Relaxed structures: Fm-3m NbN(100) on P42/nmc HfO2(001)

5 cells of NbN(100) on 4 of HfO2(001), with [031] along [100]; the film is strained by +2.4% and +2.4% in the plane and −0.6% along its normal. The learned potential PET-MAD placed the film on the substrate, for up to three pairs of terminations. DFT then relaxed up to 6 Å on each side of the interface, with the rest of the substrate held and the rest of the film rigid, and the same atoms of each slab alone.

The interface (28 Hf, 30 N, 30 Nb and 56 O atoms), relaxed in r2SCAN+rVV10:
144
Lattice="7.1284 0 0 0 7.1284 0 0 0 44.8" pbc="T T F"
O 1.755 0.008 7.205
O 5.319 0.008 7.205
O 1.755 3.572 7.205
O 5.319 3.572 7.205
Hf 1.76 1.789 8.149
Hf 5.324 1.789 8.149
Hf 1.76 5.354 8.149
Hf 5.324 5.354 8.149
O 3.543 1.791 9.083
O 7.107 1.791 9.083
O 3.543 5.355 9.083
O 7.107 5.355 9.083
O 1.761 0.007 9.814
O 5.325 0.007 9.814
O 1.761 3.571 9.814
O 5.325 3.571 9.814
Hf 3.541 0.001 10.787
Hf 7.105 0.001 10.787
Hf 3.541 3.565 10.787
Hf 7.105 3.565 10.787
O 3.56 1.783 11.786
O 7.124 1.783 11.786
O 3.56 5.347 11.786
O 7.124 5.347 11.786
O 1.784 0 12.384
O 5.348 0 12.384
O 1.784 3.564 12.384
O 5.348 3.564 12.384
Hf 1.782 1.782 13.397
Hf 5.346 1.782 13.397
Hf 1.782 5.346 13.397
Hf 5.346 5.346 13.397
O 0 1.782 14.436
O 3.564 1.782 14.436
O 0 5.346 14.436
O 3.564 5.346 14.436
O 1.782 0 14.935
O 5.346 0 14.935
O 1.782 3.564 14.935
O 5.346 3.564 14.935
Hf 0 0 15.973
Hf 3.564 0 15.973
Hf 0 3.564 15.973
Hf 3.564 3.564 15.973
O 0 1.782 17.012
O 3.564 1.782 17.012
O 0 5.346 17.012
O 3.564 5.346 17.012
O 1.782 0 17.511
O 5.346 0 17.511
O 1.782 3.564 17.511
O 5.346 3.564 17.511
Hf 1.782 1.782 18.55
Hf 5.346 1.782 18.55
Hf 1.782 5.346 18.55
Hf 5.346 5.346 18.55
O 3.546 2.058 19.541
O 7.128 5.653 19.479
O 0.01 1.812 19.592
O 3.586 5.348 19.62
O 5.415 3.644 19.981
O 1.888 0.135 20.095
O 5.247 0.2 20.24
O 1.709 3.761 20.3
Hf 3.657 3.611 21.039
Hf 0.098 0.027 21.084
Hf 7.018 3.44 21.143
Hf 3.514 0.047 21.383
O 6.891 5.293 21.945
O 0.285 1.808 22.165
O 3.244 1.942 22.225
O 3.456 5.287 22.29
O 5.299 3.44 22.562
O 1.581 6.91 22.674
O 5.119 0.136 22.883
Hf 5.617 5.441 23.499
Hf 1.109 1.364 24.043
Hf 4.413 2.114 24.028
Hf 2.248 5.382 24.167
O 1.802 3.281 24.266
O 3.04 0.427 24.522
O 0.208 5.831 24.524
O 6.283 1.794 24.564
O 4.212 4.471 24.578
N 1.062 0.997 26.313
N 3.967 2.427 26.277
N 2.315 5.371 26.36
N 5.253 6.792 26.403
Nb 3.288 0.334 26.623
Nb 1.776 3.121 26.606
N 6.693 3.901 26.591
Nb 0.012 5.934 26.65
Nb 6.2 1.857 26.68
Nb 4.479 4.66 26.679
Nb 0.933 1.18 28.555
Nb 3.711 2.407 28.583
Nb 2.63 5.357 28.583
N 0.328 6.04 28.734
Nb 5.21 6.624 28.668
N 3.057 0.351 28.779
N 5.864 1.693 28.798
N 1.746 3.28 28.794
Nb 6.775 3.762 28.773
N 4.648 4.439 28.832
N 1.123 0.977 30.806
N 2.332 5.173 30.804
Nb 6.136 1.859 30.928
N 3.839 2.439 30.913
N 6.606 4.057 30.934
Nb 4.422 4.762 30.938
Nb 0.439 6.128 30.927
N 5.418 6.803 30.887
Nb 3.227 0.109 30.958
Nb 1.491 3.044 30.963
N 3.129 0.328 33.07
Nb 0.99 1.041 33.07
N 5.98 1.754 33.07
Nb 3.841 2.466 33.07
N 1.703 3.179 33.07
Nb 6.693 3.892 33.07
N 4.554 4.605 33.07
Nb 2.416 5.318 33.07
N 0.277 6.031 33.07
Nb 5.267 6.743 33.07
N 0.997 1.048 35.222
N 3.848 2.473 35.222
N 6.7 3.899 35.222
N 2.422 5.325 35.222
N 5.274 6.75 35.222
Nb 3.137 0.333 35.378
Nb 5.988 1.759 35.378
Nb 1.711 3.185 35.378
Nb 4.562 4.61 35.378
Nb 0.285 6.036 35.378
Nb 0.998 1.046 37.296
Nb 3.85 2.471 37.296
Nb 6.701 3.897 37.296
Nb 2.424 5.322 37.296
Nb 5.276 6.748 37.296
N 3.14 0.334 37.56
N 5.991 1.76 37.56
N 1.714 3.186 37.56
N 4.565 4.611 37.56
N 0.288 6.037 37.56

The strained slab of Fm-3m NbN(100) alone (30 N and 30 Nb atoms), relaxed in r2SCAN+rVV10:
60
Lattice="7.1284 0 0 0 7.1284 0 0 0 25.6" pbc="T T F"
N 6.616 3.831 7.121
N 0.785 0.972 7.17
N 3.728 2.465 7.212
N 2.326 5.288 7.295
N 5.112 6.749 7.275
Nb 2.897 0.365 7.496
Nb 5.855 1.794 7.46
Nb 1.607 3.06 7.488
Nb 4.534 4.601 7.505
Nb 0.101 5.904 7.48
Nb 1.029 1.094 9.41
Nb 6.476 3.988 9.411
N 5.863 1.732 9.478
Nb 3.584 2.366 9.474
Nb 2.175 5.383 9.471
Nb 5.201 6.549 9.478
N 3.114 0.218 9.587
N 1.496 3.289 9.562
N 4.257 4.51 9.569
N 0.178 6.141 9.579
N 0.784 0.865 11.615
N 6.659 3.782 11.625
N 3.845 2.536 11.677
Nb 1.647 2.961 11.749
Nb 4.567 4.696 11.748
N 2.258 5.299 11.742
N 5.013 6.877 11.671
Nb 2.869 0.506 11.762
Nb 5.993 1.758 11.763
Nb 7.02 5.889 11.771
N 2.96 0.322 13.869
Nb 0.821 1.035 13.869
N 5.811 1.748 13.869
Nb 3.672 2.461 13.869
N 1.534 3.174 13.869
Nb 6.524 3.886 13.869
N 4.385 4.599 13.869
Nb 2.247 5.312 13.869
N 0.108 6.025 13.869
Nb 5.098 6.738 13.869
N 0.828 1.042 16.021
N 3.679 2.468 16.021
N 6.53 3.893 16.021
N 2.253 5.319 16.021
N 5.105 6.745 16.021
Nb 2.968 0.328 16.177
Nb 5.819 1.753 16.177
Nb 1.542 3.179 16.177
Nb 4.393 4.605 16.177
Nb 0.116 6.03 16.177
Nb 0.829 1.04 18.094
Nb 3.681 2.466 18.094
Nb 6.532 3.891 18.094
Nb 2.255 5.317 18.094
Nb 5.106 6.743 18.094
N 2.971 0.328 18.358
N 5.822 1.754 18.358
N 1.545 3.18 18.358
N 4.396 4.606 18.358
N 0.119 6.031 18.358
